Relaxed structures from a DFT study of interstitial H in amorphous In-Zn oxide (In:Zn = 1:2)

They can include metastable forms and reference structures, such as a clean host or a free molecule. Learned potentials proposed many of the starting structures, and made any amorphous part.

A periodic cell (HIn24O84Zn48, charge -1), relaxed in r2SCAN:
157
Lattice="12.4766 0 0 0 12.4766 0 0 0 12.4766" pbc="T T T"
O 7.454 7.199 0.014
Zn 2.687 7.813 0.033
O 9.525 9.333 0.09
O 11.3 11.434 0.137
O 8.739 0.515 0.173
O 2.714 9.769 0.249
In 0.815 10.601 0.437
In 6.606 12.422 0.61
In 7.319 9.163 0.749
O 11.438 2.269 0.788
Zn 9.429 2.143 1.182
Zn 10.775 8.349 1.226
O 5.197 9.195 1.162
O 1.981 3.439 1.349
O 0.084 5.645 1.342
O 4.472 12.164 1.323
In 7.582 5.477 1.434
In 9.678 11.486 1.448
O 4.619 3.038 1.609
In 3.534 4.944 1.644
O 5.471 5.912 1.58
O 0.128 8.899 1.614
Zn 10.475 5.787 1.691
O 2.908 6.997 1.771
Zn 3.77 10.406 1.809
O 8.186 3.411 1.942
O 7.749 10.873 1.945
In 0.026 3.616 2.034
Zn 0.977 7.159 2.139
Zn 6.312 2.897 2.504
O 0.831 11.575 2.53
O 9.882 0.854 2.649
O 6.682 0.966 2.579
In 4.983 7.666 2.589
Zn 2.874 2.378 2.843
O 7.095 8.163 2.79
O 10.442 7.413 2.928
O 10.845 4.444 3.067
Zn 5.121 0.069 3.255
In 11.831 0.457 3.261
O 0.752 2.067 3.303
Zn 12.386 9.861 3.347
O 10.722 10.888 3.307
O 3.174 9.938 3.619
Zn 7.212 9.979 3.637
Zn 8.205 0.941 3.717
Zn 8.957 4.03 3.7
O 3.112 4.26 3.699
Zn 8.634 7.455 3.78
O 3.446 0.801 3.91
Zn 2.187 11.708 3.918
O 6.424 4.067 4.051
O 0.878 6.912 4.06
O 4.305 6.901 4.355
Zn 4.811 4.913 4.499
In 11.29 6.111 4.533
Zn 2.198 8.344 4.542
O 5.878 11.064 4.46
Zn 1.808 5.297 4.622
O 9.096 5.764 4.711
O 8.636 2.54 4.896
O 8.514 9.141 4.885
Zn 9.636 10.736 4.918
O 0.599 9.541 5.119
Zn 0.581 2.584 5.161
Zn 4.4 10.123 5.24
O 11.67 1.087 5.322
O 8.475 12.279 5.308
O 0.061 4.481 5.385
Zn 6.769 2.962 5.608
Zn 9.798 1.323 5.784
O 1.735 12.077 5.849
O 5.736 1.381 5.908
In 3.673 0.969 6.064
O 3.263 8.884 6.238
O 2.212 2.557 6.264
O 2.414 6.01 6.344
Zn 4.37 6.823 6.3
Zn 8.451 5.302 6.447
O 11.375 7.162 6.414
Zn 11.571 9.074 6.399
In 6.605 12.014 6.442
O 4.748 4.793 6.536
Zn 12.266 12.134 6.491
Zn 7.64 8.746 6.558
O 10.791 10.831 6.567
O 4.457 11.498 6.727
In 1.823 10.276 6.941
Zn 2.945 4.224 7.012
Zn 11.775 4.24 7.131
O 5.792 7.937 7.131
O 7.367 3.886 7.261
O 8.453 7.114 7.318
In 1.01 7.01 7.401
O 7.778 10.497 7.467
O 9.958 4.514 7.571
O 9.758 1.088 7.709
Zn 9.452 11.549 7.826
Zn 1.476 1.545 7.873
O 0.451 8.951 7.897
Zn 8.892 2.874 8.006
Zn 5.698 4.36 8.183
Zn 4.199 8.698 8.152
O 3.333 1.126 8.283
O 0.056 2.832 8.272
In 10.291 6.617 8.344
O 0.307 0.021 8.397
O 12.294 5.747 8.548
O 2.708 7.57 8.746
O 6.369 12.386 8.747
Zn 11.354 1.335 8.793
In 6.914 7.15 8.814
O 2.452 10.576 8.896
In 4.261 11.743 8.891
O 2.711 4.318 9.008
Zn 0.791 4.285 9.378
O 5.439 5.881 9.441
O 5.182 9.799 9.357
Zn 3.636 2.596 9.483
In 7.214 10.567 9.62
O 5.517 3.106 9.673
O 8.352 2.287 9.823
O 8.577 5.923 9.764
O 10.556 8.19 9.795
Zn 1.282 8.678 9.789
O 9.324 11.403 9.842
Zn 6.506 1.43 9.85
O 7.673 8.604 10.033
Zn 1.226 11.642 9.993
In 3.387 6.129 10.116
In 7.924 4.145 10.589
O 11.064 1.404 10.669
Zn 9.212 0.731 10.791
O 0.294 10.025 10.809
In 10.688 10.093 10.809
O 4.078 11.743 10.943
O 1.485 7.123 11.126
O 0.36 4.242 11.24
In 9.079 7.494 11.156
O 3.229 2.153 11.345
Zn 11.271 3.158 11.438
O 4.337 7.679 11.377
In 4.634 9.819 11.479
O 6.212 1.461 11.766
O 9.676 4.149 11.815
O 6.676 10.663 11.769
O 1.36 12.437 11.846
Zn 2.033 3.54 11.909
O 3.615 4.887 11.883
Zn 0.026 6.146 11.893
In 5.053 3.157 11.989
H 9.972 5.077 11.952
Zn 5.652 6.407 11.986
O 6.614 4.622 12.063
Zn 3.315 0.4 12.246
Zn 12.11 0.737 12.212
O 10.613 6.654 12.374

A periodic cell (HIn24O84Zn48, charge -1), relaxed in HSE06:
157
Lattice="12.4766 0 0 0 12.4766 0 0 0 12.4766" pbc="T T T"
Zn 2.705 7.803 0.04
O 9.531 9.325 0.077
O 11.292 11.42 0.144
O 8.737 0.494 0.167
O 2.699 9.763 0.246
In 0.805 10.59 0.424
In 6.604 12.414 0.611
In 7.304 9.16 0.74
O 11.449 2.263 0.795
Zn 9.429 2.118 1.183
Zn 10.793 8.304 1.196
O 5.182 9.173 1.171
O 0.045 5.647 1.342
O 4.472 12.142 1.323
O 1.974 3.477 1.372
In 7.626 5.498 1.419
In 9.674 11.476 1.447
O 4.62 3.044 1.593
In 3.559 4.941 1.647
O 5.494 5.895 1.563
O 0.134 8.9 1.601
Zn 10.362 5.788 1.719
O 2.91 6.975 1.775
Zn 3.76 10.384 1.805
O 8.187 3.357 1.945
O 7.751 10.862 1.922
In 0.011 3.635 2.03
Zn 0.968 7.135 2.138
Zn 6.32 2.89 2.482
O 0.803 11.594 2.537
O 9.889 0.831 2.642
O 6.673 0.943 2.575
In 5.021 7.632 2.576
O 7.107 8.175 2.769
Zn 2.862 2.405 2.866
O 10.479 7.432 2.949
O 10.865 4.449 3.093
Zn 5.106 0.064 3.246
In 11.823 0.47 3.257
O 0.731 2.083 3.296
Zn 12.348 9.868 3.324
O 10.694 10.887 3.301
O 3.149 9.968 3.625
Zn 7.203 9.978 3.621
Zn 8.206 0.962 3.706
Zn 8.947 4.031 3.683
O 3.124 4.279 3.702
Zn 8.654 7.462 3.767
O 3.44 0.809 3.925
Zn 2.162 11.728 3.927
O 6.419 4.017 4.059
O 0.888 6.933 4.064
O 4.412 6.882 4.353
Zn 4.836 4.898 4.513
In 11.292 6.106 4.527
Zn 2.144 8.407 4.541
O 5.871 11.055 4.46
Zn 1.821 5.323 4.622
O 9.106 5.766 4.712
O 8.655 2.538 4.899
O 8.491 9.144 4.887
Zn 9.62 10.735 4.922
O 0.568 9.582 5.111
Zn 0.581 2.593 5.154
Zn 4.382 10.131 5.236
O 11.672 1.074 5.311
O 8.461 12.284 5.302
O 0.073 4.49 5.393
Zn 6.787 2.94 5.616
Zn 9.798 1.304 5.785
O 5.735 1.369 5.938
O 1.733 12.067 5.871
In 3.681 0.966 6.074
O 3.245 8.885 6.228
O 2.224 2.548 6.257
O 2.417 6.016 6.348
Zn 4.383 6.823 6.292
Zn 8.466 5.308 6.45
O 11.382 7.154 6.413
Zn 11.582 9.071 6.402
In 6.596 12.005 6.429
Zn 12.252 12.118 6.485
O 4.747 4.793 6.551
Zn 7.643 8.752 6.573
O 10.773 10.821 6.574
O 4.458 11.5 6.731
Zn 2.948 4.226 7.017
In 1.833 10.276 6.95
Zn 11.776 4.262 7.136
O 5.784 7.94 7.158
O 7.373 3.889 7.258
O 8.452 7.115 7.33
In 1.018 7.004 7.4
O 7.76 10.52 7.463
O 9.963 4.53 7.592
O 9.761 1.103 7.715
Zn 9.44 11.555 7.832
Zn 1.474 1.532 7.851
O 0.473 8.94 7.883
Zn 8.888 2.888 8.016
Zn 5.709 4.361 8.194
Zn 4.192 8.697 8.171
O 3.329 1.123 8.287
O 0.066 2.839 8.258
In 10.291 6.626 8.345
O 0.3 0.021 8.389
O 12.299 5.762 8.547
Zn 11.367 1.347 8.793
In 6.92 7.155 8.822
O 2.703 7.558 8.754
O 6.363 12.385 8.772
O 2.461 10.585 8.883
In 4.264 11.746 8.894
O 2.712 4.323 9.013
Zn 0.792 4.291 9.374
O 5.448 5.895 9.444
O 5.177 9.805 9.368
Zn 3.624 2.591 9.499
In 7.198 10.571 9.62
O 5.495 3.1 9.672
O 8.351 2.313 9.841
O 8.58 5.93 9.769
O 10.555 8.19 9.786
Zn 1.245 8.642 9.804
O 9.325 11.396 9.847
Zn 6.507 1.449 9.857
O 7.72 8.627 9.968
Zn 1.221 11.623 9.986
In 3.398 6.13 10.115
In 7.98 4.164 10.626
O 11.069 1.41 10.669
Zn 9.223 0.731 10.791
O 0.266 10.021 10.799
In 10.668 10.082 10.812
O 4.052 11.72 10.935
O 1.484 7.116 11.138
In 9.073 7.505 11.149
O 0.385 4.232 11.235
O 3.236 2.159 11.365
O 4.332 7.685 11.367
Zn 11.298 3.155 11.457
In 4.624 9.816 11.48
O 6.193 1.441 11.772
O 9.728 4.18 11.809
O 6.655 10.651 11.769
O 1.348 12.417 11.848
Zn 2.058 3.56 11.935
O 3.643 4.896 11.878
Zn 0.02 6.133 11.902
In 5.07 3.156 11.985
H 10.022 5.105 11.958
Zn 5.649 6.392 11.979
O 6.636 4.606 12.057
Zn 3.316 0.392 12.235
Zn 12.097 0.718 12.213
O 10.613 6.668 12.352
O 7.412 7.245 12.42

A periodic cell (In24O84Zn48), relaxed in r2SCAN:
156
Lattice="12.4766 0 0 0 12.4766 0 0 0 12.4766" pbc="T T T"
Zn 2.725 7.815 0.034
O 7.579 7.059 0.139
O 9.497 9.315 0.079
O 11.277 11.43 0.122
O 8.726 0.59 0.192
O 2.719 9.767 0.268
In 0.806 10.587 0.433
In 6.605 12.433 0.604
In 7.355 9.127 0.75
O 11.588 2.155 0.9
Zn 9.42 2.299 1.145
Zn 10.775 8.325 1.217
O 5.229 9.204 1.174
O 2.03 3.374 1.333
O 0.189 5.588 1.286
O 4.49 12.169 1.331
In 7.356 5.356 1.377
Zn 10.583 5.566 1.373
In 9.664 11.57 1.448
O 4.655 3.073 1.57
In 3.507 4.941 1.605
O 5.407 5.937 1.562
O 0.101 8.924 1.659
O 2.895 7.002 1.769
Zn 3.776 10.419 1.811
O 7.763 10.866 1.946
In 0.113 3.594 2.077
O 8.105 3.603 2.086
Zn 0.956 7.171 2.099
O 0.815 11.627 2.518
O 6.691 0.99 2.591
O 9.832 0.972 2.636
Zn 6.229 2.882 2.632
In 4.954 7.681 2.583
O 10.295 7.218 2.749
O 7.096 8.117 2.793
Zn 2.911 2.37 2.853
O 10.838 4.427 2.962
In 11.808 0.553 3.195
Zn 5.146 0.041 3.267
O 10.707 10.968 3.3
O 0.814 2.071 3.361
Zn 12.392 9.953 3.358
O 3.167 9.963 3.615
Zn 7.222 9.965 3.625
O 3.081 4.281 3.674
Zn 8.198 0.94 3.752
Zn 9.069 3.987 3.78
Zn 8.639 7.465 3.803
O 3.478 0.799 3.92
Zn 2.175 11.745 3.908
O 0.832 6.916 4.014
O 6.311 4.075 4.13
In 11.263 6.12 4.426
O 4.249 6.958 4.36
Zn 2.209 8.327 4.519
O 5.895 11.045 4.464
Zn 4.718 4.946 4.56
Zn 1.749 5.29 4.59
O 9.078 5.756 4.702
O 8.614 2.543 4.943
O 8.525 9.142 4.889
Zn 9.638 10.758 4.919
O 0.609 9.54 5.106
Zn 0.588 2.567 5.207
Zn 4.397 10.129 5.232
O 11.647 1.092 5.303
O 0.004 4.469 5.312
O 8.465 12.281 5.338
Zn 6.741 2.978 5.659
Zn 9.791 1.322 5.826
O 5.743 1.371 5.936
O 1.728 12.087 5.855
In 3.681 0.963 6.078
O 3.274 8.882 6.237
O 2.234 2.569 6.275
O 2.373 5.995 6.298
Zn 4.344 6.866 6.316
Zn 8.442 5.299 6.447
O 11.363 7.157 6.353
Zn 11.572 9.071 6.383
In 6.612 12.006 6.487
Zn 12.25 12.142 6.479
O 4.738 4.87 6.616
Zn 7.642 8.742 6.567
O 10.787 10.828 6.567
O 4.468 11.484 6.738
In 1.832 10.275 6.927
Zn 2.941 4.244 7.031
Zn 11.754 4.258 7.072
O 5.819 7.924 7.163
O 7.348 3.913 7.288
O 8.459 7.105 7.344
In 1.006 7.01 7.374
O 7.798 10.469 7.508
O 9.95 4.519 7.552
O 9.735 1.101 7.748
Zn 1.446 1.519 7.846
Zn 9.464 11.551 7.85
O 0.457 8.944 7.879
Zn 8.868 2.909 8.044
O 0.032 2.829 8.197
Zn 4.224 8.705 8.166
O 3.287 1.073 8.279
Zn 5.701 4.362 8.26
In 10.313 6.621 8.326
O 0.262 0.02 8.406
O 12.29 5.752 8.524
O 2.737 7.549 8.704
Zn 11.337 1.373 8.831
In 6.949 7.11 8.828
O 6.396 12.379 8.771
O 2.452 10.55 8.9
In 4.276 11.738 8.908
O 2.667 4.32 9.012
Zn 0.739 4.247 9.346
O 5.201 9.803 9.366
Zn 3.55 2.561 9.462
O 5.407 3.048 9.638
O 5.473 5.894 9.566
O 10.483 8.25 9.722
In 7.235 10.522 9.652
Zn 6.523 1.469 9.834
O 8.691 5.86 9.827
Zn 1.328 8.708 9.755
O 8.375 2.331 9.872
O 9.32 11.407 9.869
Zn 1.208 11.626 9.972
In 3.35 6.125 10.117
O 7.581 8.514 10.187
O 11.063 1.498 10.71
Zn 9.232 0.743 10.81
O 0.288 10.001 10.811
In 10.684 10.089 10.824
In 8.281 4.122 10.864
O 4.105 11.731 10.958
O 1.538 7.149 11.095
O 0.346 4.235 11.213
In 9.148 7.456 11.177
O 3.193 2.125 11.335
O 4.368 7.686 11.386
In 4.658 9.815 11.495
Zn 11.266 3.212 11.633
Zn 5.753 6.395 11.735
O 6.213 1.458 11.751
Zn 0.089 6.15 11.833
O 6.701 10.649 11.791
O 1.369 12.393 11.821
In 5.033 3.141 11.925
Zn 2.009 3.518 11.894
O 3.59 4.869 11.858
O 6.624 4.588 11.985
Zn 3.311 0.387 12.24
Zn 12.143 0.725 12.179
O 10.766 6.787 12.336
O 9.693 4.009 12.402
